Relaxed surfaces of SiN16Ti12 (I-43m)

Miller indices refer to the conventional cell with roughly a = 8.3 Å. A slab's termination, or an adsorbate's site, needn't be the most stable one. Unless it was free, the lattice is the bulk crystal's, which may come from another functional.

A (100) slab (48 N, 3 Si and 36 Ti atoms), relaxed in r2SCAN:
87
Lattice="8.3413 0 0 0 8.3413 0 0 0 25.2429" pbc="T T F"
N 3.117 0.916 7.438
Ti 1.113 1.113 7.422
N 7.273 1.069 7.39
N 0.916 3.117 7.438
N 7.426 5.224 7.438
Ti 7.228 7.228 7.422
N 1.069 7.273 7.39
N 5.224 7.426 7.438
N 5.22 3.121 7.455
N 3.121 5.22 7.455
Ti 5.128 1.162 7.559
Ti 7.179 3.213 7.559
Ti 1.162 5.128 7.559
Ti 3.213 7.179 7.559
Si 4.171 4.171 8.389
N 1.058 1.058 9.344
N 7.283 7.283 9.344
N 5.227 0.982 9.505
Ti 7.306 1.035 9.532
Ti 3.155 1.119 9.508
N 7.36 3.114 9.505
Ti 1.119 3.155 9.508
N 3.151 3.151 9.474
N 0.982 5.227 9.505
N 5.19 5.19 9.474
Ti 7.222 5.186 9.508
Ti 5.186 7.222 9.508
Ti 1.035 7.306 9.532
N 3.114 7.36 9.505
Ti 3.161 3.161 11.529
Ti 5.18 5.18 11.529
Ti 5.272 1.027 11.617
N 7.335 1.007 11.571
N 3.199 1.059 11.564
Ti 7.314 3.07 11.617
N 1.059 3.199 11.564
N 7.283 5.142 11.564
Ti 1.027 5.272 11.617
N 1.007 7.335 11.571
Ti 3.07 7.314 11.617
N 5.142 7.283 11.564
N 5.237 3.104 11.656
N 3.104 5.237 11.656
Si 0 0 12.621
Ti 3.07 1.027 13.626
Ti 1.027 3.07 13.626
N 3.104 3.104 13.587
N 5.237 5.237 13.587
Ti 7.314 5.272 13.626
Ti 5.272 7.314 13.626
N 1.007 1.007 13.672
N 5.142 1.059 13.679
Ti 5.18 3.161 13.714
N 7.283 3.199 13.679
N 1.059 5.142 13.679
Ti 3.161 5.18 13.714
N 3.199 7.283 13.679
N 7.335 7.335 13.672
Ti 1.035 1.035 15.711
N 3.114 0.982 15.738
Ti 5.186 1.119 15.735
N 0.982 3.114 15.738
Ti 7.222 3.155 15.735
Ti 1.119 5.186 15.735
N 7.36 5.227 15.738
Ti 3.155 7.222 15.735
Ti 7.306 7.306 15.711
N 5.227 7.36 15.738
N 5.19 3.151 15.769
N 3.151 5.19 15.769
N 7.283 1.058 15.899
N 1.058 7.283 15.899
Si 4.171 4.171 16.854
Ti 3.213 1.162 17.684
Ti 1.162 3.213 17.684
Ti 7.179 5.128 17.684
Ti 5.128 7.179 17.684
N 5.224 0.916 17.805
Ti 7.228 1.113 17.821
N 3.121 3.121 17.788
N 7.426 3.117 17.805
N 0.916 5.224 17.805
N 5.22 5.22 17.788
Ti 1.113 7.228 17.821
N 3.117 7.426 17.805
N 1.069 1.069 17.853
N 7.273 7.273 17.853

A (310) slab (64 N, 4 Si and 48 Ti atoms), relaxed in r2SCAN:
116
Lattice="8.3413 0 0 -4.1707 13.1888 0 0 0 25.3132" pbc="T T F"
N 7.098 0.809 7.415
N 3.277 0.901 7.475
Ti 5.188 1.022 7.483
N 5.2 2.829 7.828
N 1.11 9.215 8.015
N 4.992 9.303 8.047
Ti 7.428 2.609 8.13
N 1.058 2.814 8.106
Ti 3.054 2.746 8.169
Ti 3.113 9.344 8.259
N 3.108 4.721 8.532
N -1.072 4.503 8.722
Ti -3.02 11.14 8.727
N 3.093 11.16 8.717
Ti 5.255 4.559 8.81
Ti 0.887 11.038 8.849
N -1.062 11.254 8.775
Ti 0.952 4.628 8.857
Si 0.365 8.126 9.042
Ti 3.124 13.155 9.115
Ti 3.132 0.046 9.153
N 1.02 13.078 9.171
N 1.086 6.622 9.266
N 5.105 6.492 9.375
N -3.116 13.128 9.363
Ti 3.135 6.414 9.482
Ti 5.306 8.392 9.759
N 7.403 1.956 9.946
N 3.134 2.036 9.979
N -0.986 8.538 9.966
N 3.25 8.571 10.008
Ti 1.1 1.947 10.116
N 5.182 3.908 10.62
N -3.105 10.571 10.55
N 0.976 3.995 10.666
Ti -1.066 10.519 10.74
N 1.038 10.612 10.71
Ti -1.085 3.948 10.769
Ti 3.155 10.61 10.822
N 3.084 12.578 11.213
Si 4.157 2.632 11.307
N -1.062 5.882 11.412
Ti 5.224 5.865 11.4
Ti 1.003 5.975 11.368
N 3.121 5.966 11.351
Ti -3.126 12.519 11.37
N -1.083 12.453 11.37
Ti 0.946 12.586 11.39
N 5.166 1.35 11.942
Ti 7.203 1.279 11.934
N 5.246 7.834 11.902
Ti -1.041 7.879 11.925
N 0.964 1.275 12.01
N 1.079 7.914 12.048
Ti 3.187 7.96 12.027
Ti 1.073 3.277 12.624
N 3.169 3.268 12.619
N -1.007 3.312 12.663
N -1.007 9.877 12.65
Ti 1.073 9.911 12.69
N 3.169 9.921 12.695
Ti 3.187 5.229 13.286
N 1.079 5.275 13.265
N 0.964 11.914 13.303
Ti -1.041 5.31 13.389
N 5.246 5.355 13.411
N -3.176 11.839 13.371
Ti -1.138 11.91 13.379
Ti 0.946 0.603 13.923
Ti 5.215 0.669 13.943
N 7.258 0.735 13.943
Ti 1.003 7.214 13.945
N -1.062 7.306 13.901
Ti 5.224 7.324 13.913
N 3.121 7.223 13.962
Si 4.157 10.557 14.006
N 3.084 0.611 14.1
Ti 3.155 2.579 14.491
Ti -1.085 9.241 14.544
N 1.038 2.577 14.603
Ti 7.275 2.67 14.574
N 0.976 9.194 14.647
N 5.182 9.281 14.693
N 5.236 2.618 14.763
Ti 1.1 11.241 15.197
N 3.25 4.618 15.305
N -0.986 4.65 15.347
N 3.134 11.153 15.334
N -0.938 11.233 15.367
Ti 5.306 4.797 15.554
Ti 3.135 6.775 15.831
N 5.225 0.061 15.95
N 5.105 6.697 15.939
N 1.086 6.567 16.047
N 1.02 0.111 16.142
Ti 3.124 0.034 16.198
Ti 3.132 13.143 16.161
Si 0.365 5.063 16.271
N 7.28 1.934 16.538
Ti 0.887 2.151 16.465
Ti 0.952 8.561 16.456
Ti 5.255 8.63 16.503
N 3.093 2.029 16.596
Ti 5.321 2.049 16.586
N -1.072 8.686 16.591
N 3.108 8.468 16.782
Ti 3.113 3.845 17.054
Ti 3.054 10.443 17.144
N 1.058 10.375 17.207
Ti -0.913 10.58 17.183
N 4.992 3.886 17.266
N 1.11 3.974 17.298
N -3.142 10.359 17.485
Ti -3.153 12.167 17.831
N 3.277 12.288 17.838
N -1.243 12.38 17.899

A (310) slab (64 N, 4 Si and 48 Ti atoms), relaxed in r2SCAN with the first 43 atoms held:
116
Lattice="8.3413 0 0 -4.1707 13.1888 0 0 0 25.9706" pbc="T T F"
N 1.063 2.566 11.274
Ti 3.153 2.633 11.256
N 0.96 9.207 11.332
Ti -1.101 9.263 11.304
N 5.191 9.26 11.306
N 5.233 2.631 11.404
Ti 7.323 2.685 11.361
Ti 1.101 11.195 11.948
N -1.021 4.63 12.006
N 3.211 4.603 11.953
Ti 5.271 4.632 12.01
N -0.96 11.223 12.004
N 3.15 11.197 11.951
N 5.233 0.007 12.553
N 5.131 6.62 12.626
Ti 3.153 13.141 12.597
Ti 3.153 0.005 12.701
N 1.063 0.072 12.684
N 1.021 6.567 12.652
Ti 3.07 6.563 12.654
N 3.108 2.024 13.226
Ti 5.189 1.937 13.345
N 7.279 1.893 13.291
Ti 1.018 2.041 13.293
Si 0 5.276 13.298
Ti 1.018 8.51 13.303
Ti 5.189 8.614 13.25
N -1.063 8.658 13.305
N 3.108 8.527 13.37
N 1.021 3.984 13.943
Ti 3.07 3.988 13.942
N 1.063 10.479 13.912
Ti 3.153 10.546 13.894
N 5.131 3.931 13.97
N -3.108 10.544 14.042
Ti -1.018 10.598 13.999
N -1.021 5.921 14.589
N 3.211 5.948 14.642
Ti 5.271 5.919 14.586
Ti -3.07 12.545 14.648
N -1.021 12.543 14.644
N 3.211 12.517 14.591
N 5.233 7.92 15.191
N 5.329 3.998 7.337
N 0.845 4.141 7.345
Ti -1.046 4.212 7.526
N -1.058 6.017 8.006
Ti 1.188 5.983 8.027
N 3.146 6.09 8.087
Ti 5.08 5.883 8.165
Si 4.582 2.881 8.35
N 5.298 1.393 8.606
N 1.093 7.984 8.65
N 0.79 1.341 8.683
N 5.242 7.808 8.654
Ti -1.094 7.997 8.72
Ti 7.25 1.44 8.876
Ti 3.23 8.042 8.89
Ti 1.166 3.151 9.015
N 3.211 3.302 9.277
N -0.91 3.368 9.347
N -0.917 9.874 9.36
N 3.128 9.901 9.392
Ti 1.158 9.92 9.506
N 1.096 5.364 9.844
Ti 3.121 5.237 10.026
N 5.235 5.355 10.025
N 0.889 11.853 10.001
Ti -0.964 5.3 10.102
Ti -1.173 11.7 10.109
N -3.119 11.835 10.072
Ti 1.045 0.519 10.538
Ti 5.092 0.535 10.478
N -1.046 7.327 10.542
N 7.26 0.725 10.622
Si 4.175 10.566 10.632
N 3.094 0.575 10.66
N 3.121 7.207 10.669
Ti 1.053 7.269 10.709
Ti 5.198 7.316 10.724
Ti 7.23 1.276 15.216
N 0.983 1.316 15.254
N 5.192 1.281 15.298
Ti -1.072 7.894 15.305
Ti 3.196 7.935 15.403
N 1.044 8.025 15.353
Ti 5.19 3.215 15.845
Ti 0.958 10.141 15.818
Ti 1.049 3.253 15.853
N 3.116 3.349 15.929
N -1.063 9.85 15.855
Ti -3.073 9.997 15.924
N 3.115 9.958 15.932
N 7.289 3.174 16.05
Si 0.001 13.158 15.972
Ti 3.036 11.979 16.466
Ti -1.041 5.293 16.649
N -3.242 11.84 16.577
N 1.06 11.893 16.553
N 5.244 5.167 16.675
Ti 3.183 5.356 16.713
N 1.051 5.158 16.789
Ti 1.029 7.135 17.009
Ti 1.163 0.559 17.073
N -0.863 7.115 17.126
N 3.141 0.628 17.223
N 2.928 7.182 17.2
N 7.456 0.608 17.255
Ti 3.23 2.483 17.684
Ti 7.249 2.461 17.833
N 1.102 2.514 17.923
N 5.237 2.675 17.928
Ti 1.071 4.263 18.539
Ti 5.233 4.442 18.47
N -0.999 4.358 18.648
N 3.156 4.39 18.617

A (211) slab (64 N, 4 Si and 48 Ti atoms), relaxed in r2SCAN with the first 49 atoms held:
116
Lattice="7.2238 0 0 0 11.7964 0 0 0 28.3432" pbc="T T F"
Ti 3.005 2.891 11.615
N 6.597 2.876 11.623
Ti 3.005 8.906 11.615
N 6.597 8.92 11.623
Ti 5.356 1.451 12.446
Ti 5.451 4.447 12.379
Ti 5.451 7.349 12.379
Ti 5.356 10.346 12.446
N 1.819 1.444 12.45
N 1.854 4.395 12.5
N 1.854 7.401 12.5
N 1.819 10.353 12.45
Ti 0.597 5.898 13.216
N 4.189 5.898 13.2
Si 2.408 0 13.284
N 4.176 0 13.284
Ti 0.636 2.891 13.29
N 4.262 3.022 13.275
N 4.262 8.775 13.275
Ti 0.636 8.906 13.29
N 6.67 4.379 14.077
N 6.67 7.417 14.077
N 6.551 1.519 14.161
Ti 3.043 4.458 14.183
Ti 3.043 7.338 14.183
N 6.551 10.278 14.161
N 1.735 5.898 14.935
N 1.819 0 14.951
Ti 5.356 0 14.959
N 1.781 3.022 15.028
Ti 5.413 3.008 15.02
N 1.781 8.775 15.028
Ti 5.413 8.789 15.02
Ti 0.636 1.451 15.784
Ti 0.636 10.346 15.784
N 4.262 1.503 15.905
Ti 0.54 4.447 15.851
N 4.227 4.455 15.856
Ti 0.54 7.349 15.851
N 4.227 7.342 15.856
N 4.262 10.293 15.905
Ti 3.005 0 16.622
N 6.597 0 16.605
N 6.67 2.876 16.68
Ti 3.043 3.008 16.695
Si 4.816 5.898 16.689
N 6.584 5.898 16.689
Ti 3.043 8.789 16.695
N 6.67 8.92 16.68
N 1.584 1.56 7.429
N 1.582 10.183 7.44
Ti 5.124 7.173 7.587
Ti 0.687 0.012 8.145
N 3.864 5.999 8.057
N 4.226 8.656 8.193
N 4.128 3.076 8.339
N 4.151 11.774 8.291
Ti 0.587 2.864 8.405
Ti 0.582 8.959 8.413
Ti 3.075 1.536 8.753
N 6.621 7.246 8.816
Ti 3.079 10.299 8.766
N 6.746 4.391 8.967
N 6.66 1.509 9.07
Ti 3.133 4.472 9.099
N 6.645 10.286 9.071
Ti 2.96 7.336 9.228
N 1.709 11.782 9.739
Ti 5.31 0.031 9.776
Ti 5.438 3.094 9.782
Si 7.22 5.83 9.805
N 1.755 5.909 9.82
N 1.854 2.864 9.862
N 1.832 8.928 9.869
Ti 5.428 8.788 9.963
N 4.272 10.242 10.636
N 4.283 1.546 10.667
N 4.167 4.407 10.722
Ti 0.622 1.42 10.836
N 4.139 7.395 10.759
Ti 0.619 10.377 10.829
N 6.549 0.004 11.531
N 6.633 5.903 11.489
Ti 2.913 5.898 11.617
N 1.822 1.493 17.494
N 1.828 10.29 17.509
Ti 5.444 1.427 17.554
N 1.756 4.399 17.551
N 1.744 7.405 17.605
Ti 5.431 10.37 17.568
N 4.113 0.012 18.39
Ti 0.632 2.91 18.35
N 4.22 2.854 18.445
Ti 0.609 5.935 18.364
N 4.246 5.904 18.361
Ti 0.609 8.838 18.446
N 4.193 8.956 18.494
Ti 2.807 1.418 19.148
Ti 3.122 4.422 19.129
Ti 2.784 10.383 19.166
N 6.669 7.383 19.285
N 6.572 1.459 19.428
Ti 2.967 7.466 19.418
N 6.564 10.337 19.412
N 6.801 4.443 19.452
Si 0.152 11.793 19.681
Ti 5.458 3.097 19.878
Ti 5.337 5.939 19.932
Ti 5.486 8.68 19.909
N 1.88 8.908 19.934
N 1.774 0.04 20.091
N 1.887 3.017 20.079
N 1.895 5.795 20.059
N 4.455 4.383 20.725
Ti 0.996 4.416 20.805
N 4.425 7.411 20.775
